Relaxed structures: Y9CuPd23Au3

A second Cu atom was put on Pd sites at different distances from the first, in Cu-doped Y3Pd8Au. All runs used one cell of 36 atoms, in which the atoms and the lattice relaxed.

Y9CuPd23Au3 (Cm), relaxed in PBEsol:
{"group": "Cm", "cell": {"a": 9.103, "b": 15.922, "c": 9.249, "beta": 109.53}, "sites": [["Au", "2a", 0.1994, 0.5, 0.0867], ["Au", "4b", 0.1991, 0.1653, 0.0909], ["Cu", "2a", 0.2595, 0, 0.2856], ["Pd", "2a", 0.0145, 0, 0.0428], ["Pd", "2a", 0.263, 0.5, 0.7767], ["Pd", "2a", 0.4942, 0, 0.5363], ["Pd", "4b", 0.0032, 0.416, 0.2911], ["Pd", "4b", 0.0108, 0.1665, 0.5422], ["Pd", "4b", 0.0123, 0.3333, 0.0417], ["Pd", "4b", 0.0143, 0.2509, 0.2948], ["Pd", "4b", 0.0174, 0.0835, 0.793], ["Pd", "4b", 0.0178, 0.4166, 0.7918], ["Pd", "4b", 0.0179, 0.2499, 0.7928], ["Pd", "4b", 0.0255, 0.0823, 0.2981], ["Pd", "4b", 0.2612, 0.3371, 0.2923], ["Pd", "4b", 0.2657, 0.1669, 0.7856], ["Y", "2a", 0.2007, 0, 0.6105], ["Y", "2a", 0.3086, 0.5, 0.436], ["Y", "2a", 0.3361, 0, 0.0011], ["Y", "4b", 0.2043, 0.334, 0.6113], ["Y", "4b", 0.3134, 0.1685, 0.4434], ["Y", "4b", 0.3367, 0.3334, 0.0056]]}

Y9CuPd23Au3 (Cm), relaxed in r2SCAN:
{"group": "Cm", "cell": {"a": 9.155, "b": 16.097, "c": 9.35, "beta": 109.5}, "sites": [["Au", "2a", 0.2009, 0.5, 0.0847], ["Au", "4b", 0.199, 0.1651, 0.0916], ["Cu", "2a", 0.2569, 0, 0.2862], ["Pd", "2a", 0.0123, 0, 0.0438], ["Pd", "2a", 0.2678, 0.5, 0.7666], ["Pd", "2a", 0.4892, 0, 0.5374], ["Pd", "4b", 0.0005, 0.4158, 0.2934], ["Pd", "4b", 0.002, 0.1664, 0.5425], ["Pd", "4b", 0.0045, 0.3334, 0.0405], ["Pd", "4b", 0.0132, 0.251, 0.2981], ["Pd", "4b", 0.0249, 0.0821, 0.3011], ["Pd", "4b", 0.0263, 0.4167, 0.7956], ["Pd", "4b", 0.0264, 0.0836, 0.7979], ["Pd", "4b", 0.0275, 0.2498, 0.798], ["Pd", "4b", 0.2571, 0.3374, 0.2885], ["Pd", "4b", 0.2696, 0.1671, 0.7715], ["Y", "2a", 0.1997, 0, 0.6109], ["Y", "2a", 0.3039, 0.5, 0.4301], ["Y", "2a", 0.3377, 0, 0.004], ["Y", "4b", 0.2045, 0.3344, 0.6122], ["Y", "4b", 0.31, 0.169, 0.4414], ["Y", "4b", 0.3379, 0.333, 0.0087]]}

Y9Cu2Pd22Au3 (P1), close pair, relaxed in PBEsol:
36
Lattice="-0.0351 -9.0989 0.0283 -7.8925 4.5192 0.0093 2.6563 -1.4794 -8.7259" pbc="T T T"
Y -5.263 -6.044 -8.683
Y -2.594 -1.504 -8.695
Y 0.02 -6.04 -8.637
Pd -2.624 -4.636 -8.354
Pd 0.005 0.02 -8.356
Pd -5.24 0.062 -8.31
Au -5.233 -2.983 -7.91
Au 0.055 -3.004 -7.939
Au -2.627 1.508 -7.889
Pd -2.743 -3.013 -6.215
Pd 1.285 -0.86 -6.192
Cu -3.961 -0.694 -6.2
Pd -1.377 -0.694 -6.16
Cu -5.195 1.465 -6.193
Pd 0.038 -7.582 -6.124
Pd -3.956 -5.383 -6.143
Pd -1.315 -5.258 -6.117
Pd 1.415 -5.228 -6.068
Y -5.279 -3.09 -4.861
Y -0.049 -3.01 -4.881
Y -2.633 -7.559 -4.79
Pd -2.786 -1.483 -4.036
Pd -5.267 2.846 -4.04
Pd -0.006 -6.055 -3.947
Y -0.023 -9.084 -3.384
Y -5.298 -0.027 -3.357
Y -2.632 -4.531 -3.349
Pd -5.406 -4.531 -1.954
Pd -1.225 -2.124 -1.909
Pd -2.76 0.024 -1.858
Pd -1.25 -6.926 -1.763
Pd -3.883 -6.671 -1.802
Pd -0.148 -4.514 -1.788
Pd -3.859 -2.388 -1.76
Pd -6.508 -2.151 -1.768
Pd -6.484 2.164 -1.778

Y9Cu2Pd22Au3 (P1), close pair, relaxed in r2SCAN:
36
Lattice="-0.0427 -9.1733 0.0321 -7.9548 4.5499 0.0107 2.6807 -1.4859 -8.8214" pbc="T T T"
Y -5.305 -6.088 -8.76
Y -2.604 -1.517 -8.77
Y 0.017 -6.092 -8.703
Pd -2.641 -4.677 -8.442
Pd 0.006 0.033 -8.446
Pd -5.273 0.069 -8.396
Au -5.267 -3 -8.007
Au 0.072 -3.027 -8.046
Au -2.652 1.516 -7.972
Pd -2.777 -3.041 -6.272
Pd 1.29 -0.871 -6.256
Cu -3.999 -0.698 -6.261
Cu -5.237 1.47 -6.254
Pd 0.03 -7.648 -6.167
Pd -3.995 -5.435 -6.202
Pd -1.337 -5.303 -6.165
Pd -1.394 -0.696 -6.219
Pd 1.43 -5.265 -6.125
Y -0.058 -3.035 -4.973
Y -2.663 -7.619 -4.853
Y -5.327 -3.122 -4.94
Pd -2.825 -1.488 -4.079
Pd -5.31 2.853 -4.085
Pd -0.006 -6.095 -3.979
Y -0.026 -9.157 -3.412
Y -2.652 -4.564 -3.368
Y -5.346 -0.031 -3.385
Pd -5.481 -4.568 -1.989
Pd -1.214 -2.114 -1.949
Pd -2.812 0.025 -1.877
Pd -1.245 -7.014 -1.783
Pd -3.897 -6.697 -1.83
Pd -0.185 -4.547 -1.799
Pd -3.872 -2.439 -1.779
Pd -6.542 -2.145 -1.783
Pd -6.515 2.15 -1.796

Y9Cu2Pd22Au3 (P1), middle pair, relaxed in PBEsol:
36
Lattice="0.0016 -9.1765 -0.0324 -7.8597 4.5893 0.0155 2.6188 -1.5606 -8.7199" pbc="T T T"
Y 0.01 -6.153 -8.693
Y -5.234 -6.126 -8.679
Y -2.576 -1.598 -8.713
Pd -2.69 -4.649 -8.357
Pd -5.183 -0.004 -8.374
Pd -0.021 -0.018 -8.358
Au 0.051 -3.123 -7.976
Au -5.222 -3.051 -7.949
Au -2.629 1.455 -7.923
Pd -0.01 -7.673 -6.182
Pd 1.403 -5.404 -6.17
Pd -1.3 -5.307 -6.209
Pd -2.707 -3.042 -6.203
Cu -3.938 -0.768 -6.232
Pd 1.262 -0.814 -6.178
Pd -1.388 -0.726 -6.168
Pd -3.928 -5.36 -6.063
Pd -5.17 1.456 -6.125
Y -2.613 -7.632 -4.872
Y -5.269 -3.091 -4.869
Y -0.033 -3.066 -4.932
Pd -0.027 -6.095 -4.026
Pd -2.768 -1.494 -4.036
Pd -5.403 2.976 -3.934
Y -0.014 -9.17 -3.428
Y -2.64 -4.602 -3.393
Y -5.243 -0.027 -3.408
Pd -1.173 -2.271 -1.988
Pd 0.147 -4.546 -1.869
Pd -6.515 -2.324 -1.899
Pd -1.322 -6.795 -1.828
Pd -5.275 -4.652 -1.814
Pd -3.846 -2.375 -1.773
Pd -2.554 -0.015 -1.828
Pd -3.983 2.208 -1.847
Cu -6.512 2.3 -1.73

Y9Cu2Pd22Au3 (P1), middle pair, relaxed in r2SCAN:
36
Lattice="-0.0053 -9.2622 -0.0378 -7.9168 4.6262 0.0199 2.6397 -1.578 -8.8141" pbc="T T T"
Y 0.004 -6.216 -8.765
Y -2.585 -1.624 -8.787
Y -5.268 -6.185 -8.747
Pd -0.027 -9.266 -8.487
Pd -5.218 0.002 -8.462
Pd -2.725 -4.679 -8.448
Au 0.064 -3.166 -8.087
Au -5.261 -3.083 -8.045
Au -2.646 1.449 -8.016
Pd -1.32 -5.347 -6.279
Pd -2.746 -3.067 -6.253
Cu -3.973 -0.77 -6.295
Pd -0.025 -7.743 -6.229
Pd 1.413 -5.453 -6.234
Pd 1.265 -0.815 -6.243
Pd -1.406 -0.727 -6.231
Pd -5.208 1.464 -6.169
Pd -3.964 -5.409 -6.108
Y -2.641 -7.697 -4.95
Y -0.04 -3.091 -5.029
Y -5.323 -3.121 -4.948
Pd -0.045 -6.125 -4.069
Pd -2.804 -1.486 -4.079
Pd -5.466 3.009 -3.963
Y -0.021 -9.266 -3.46
Y -2.667 -4.642 -3.424
Y -5.287 -0.037 -3.439
Pd -1.179 -2.351 -2.052
Pd -6.584 -2.423 -1.956
Pd -1.365 -6.815 -1.859
Pd 0.213 -4.608 -1.866
Pd -4.027 2.147 -1.899
Pd -5.264 -4.729 -1.805
Pd -3.888 -2.384 -1.801
Pd -2.497 -0.032 -1.829
Cu -6.565 2.325 -1.743

Y9Cu2Pd22Au3 (P1), far pair, relaxed in PBEsol:
36
Lattice="-0.0763 -9.1648 -0.0361 -7.8216 4.5163 0.0727 2.6672 -1.5398 -8.7421" pbc="T T T"
Y 0.041 -6.166 -8.724
Y -2.539 -1.602 -8.687
Y -5.137 2.965 -8.612
Pd 0.026 -0.015 -8.357
Pd -2.592 -4.64 -8.341
Pd -5.176 -0.083 -8.304
Au -5.151 -3.136 -7.906
Au 0.063 -3.136 -7.943
Au -2.533 1.462 -7.878
Pd -0.116 -7.62 -6.197
Cu -1.321 -5.327 -6.236
Pd 1.301 -5.337 -6.178
Cu -3.946 -0.841 -6.2
Pd 1.309 -0.756 -6.193
Pd -1.358 -0.737 -6.16
Pd -3.866 -5.417 -6.108
Pd -2.626 -3.106 -6.142
Pd -5.139 1.408 -6.072
Y -5.282 -3.121 -4.863
Y -0.014 -3.028 -4.899
Y -2.593 1.498 -4.785
Pd -0.17 -6.031 -4.059
Pd -2.762 -1.487 -4.023
Pd -5.239 3.025 -3.942
Y -2.65 -4.595 -3.385
Y 0.037 -0.021 -3.377
Y -5.243 -0.055 -3.349
Pd -1.251 -2.332 -1.968
Pd -3.911 -6.939 -1.912
Pd -6.495 -2.383 -1.931
Pd -1.293 -6.93 -1.812
Pd -5.227 -4.667 -1.763
Pd 0.015 -4.621 -1.812
Pd -3.88 -2.366 -1.775
Pd -2.562 -0.063 -1.776
Pd -6.46 2.196 -1.727

Y9Cu2Pd22Au3 (P1), far pair, relaxed in r2SCAN:
36
Lattice="-0.0995 -9.2531 -0.0424 -7.8681 4.5405 0.083 2.6904 -1.5537 -8.8402" pbc="T T T"
Y 0.039 -6.238 -8.8
Y -2.543 -1.625 -8.758
Y -5.259 -6.274 -8.713
Pd -0.084 -9.261 -8.493
Pd -2.622 -4.69 -8.431
Pd -5.214 -0.099 -8.389
Au -2.643 -7.785 -8
Au -5.172 -3.184 -8.005
Au 0.073 -3.183 -8.046
Pd -0.159 -7.686 -6.256
Cu -1.359 -5.373 -6.301
Cu -3.991 -0.85 -6.258
Pd 1.301 -0.751 -6.258
Pd -3.912 -5.473 -6.16
Pd 1.286 -5.376 -6.24
Pd -2.669 -3.139 -6.197
Pd -1.387 -0.735 -6.215
Pd -5.184 1.409 -6.117
Y -0.036 -3.048 -4.991
Y -5.347 -3.161 -4.948
Y -2.621 1.511 -4.845
Pd -0.211 -6.069 -4.106
Pd -2.811 -1.494 -4.064
Pd -5.391 -6.198 -4.015
Y -2.681 -4.644 -3.415
Y -5.286 -0.073 -3.373
Y 0.044 -0.029 -3.398
Pd -1.244 -2.41 -2.052
Pd -6.527 -2.476 -2.013
Pd -3.837 2.181 -1.951
Pd -1.302 -6.991 -1.822
Pd -5.207 -4.747 -1.76
Pd 0.071 -4.687 -1.819
Pd -3.898 -2.389 -1.779
Pd -2.51 -0.093 -1.778
Pd -6.486 2.212 -1.719

Y3Pd8Au (Cm), relaxed in PBEsol:
{"group": "Cm", "cell": {"a": 9.176, "b": 15.896, "c": 9.235, "beta": 109.34}, "sites": [["Au", "2a", 0.1964, 0.5, 0.0881], ["Au", "4b", 0.1964, 0.1667, 0.0881], ["Pd", "2a", 0.0124, 0.5, 0.5417], ["Pd", "2a", 0.0125, 0, 0.0413], ["Pd", "2a", 0.2625, 0, 0.2926], ["Pd", "2a", 0.2638, 0.5, 0.7878], ["Pd", "4b", 0.0125, 0.1666, 0.5417], ["Pd", "4b", 0.0126, 0.3333, 0.0412], ["Pd", "4b", 0.0145, 0.25, 0.7904], ["Pd", "4b", 0.0145, 0.4166, 0.7905], ["Pd", "4b", 0.0146, 0.0833, 0.7906], ["Pd", "4b", 0.0151, 0.0826, 0.2939], ["Pd", "4b", 0.0151, 0.4159, 0.2939], ["Pd", "4b", 0.0152, 0.2507, 0.294], ["Pd", "4b", 0.2625, 0.3333, 0.2926], ["Pd", "4b", 0.2639, 0.1667, 0.7878], ["Y", "2a", 0.2033, 0, 0.6103], ["Y", "2a", 0.313, 0.5, 0.4399], ["Y", "2a", 0.335, 0, 0.0047], ["Y", "4b", 0.2033, 0.3333, 0.6102], ["Y", "4b", 0.313, 0.1667, 0.4399], ["Y", "4b", 0.335, 0.3333, 0.0046]]}
